Relaxed crystal structures

Al2Se2S (Imm2), relaxed in r2SCAN:
{"group": "Imm2", "cell": {"a": 3.831, "b": 11.413, "c": 5.577}, "sites": [["Al", "4d", 0, 0.1563, 0], ["Se", "4d", 0, 0.3364, 0.2316], ["S", "2a", 0, 0, 0.2263]]}

Al2Se2S (Cc), relaxed in r2SCAN:
{"group": "Cc", "cell": {"a": 11.657, "b": 6.647, "c": 7.361, "beta": 121.22}, "sites": [["Al", "4a", 0, 0.0631, 0], ["Al", "4a", 0.3438, 0.1038, 0.0092], ["Se", "4a", 0.1403, 0.0912, 0.3856], ["Se", "4a", 0.4749, 0.0846, 0.3945], ["S", "4a", 0.8082, 0.0897, 0.3842]]}

ZnPSeS2 (C2/m), relaxed in r2SCAN:
{"group": "C2/m", "cell": {"a": 6.138, "b": 10.45, "c": 7.175, "beta": 106.07}, "sites": [["Zn", "4g", 0, 0.1685, 0], ["P", "4i", 0.4402, 0, 0.8403], ["Se", "4i", 0.2448, 0, 0.248], ["S", "8j", 0.2398, 0.3353, 0.2291]]}
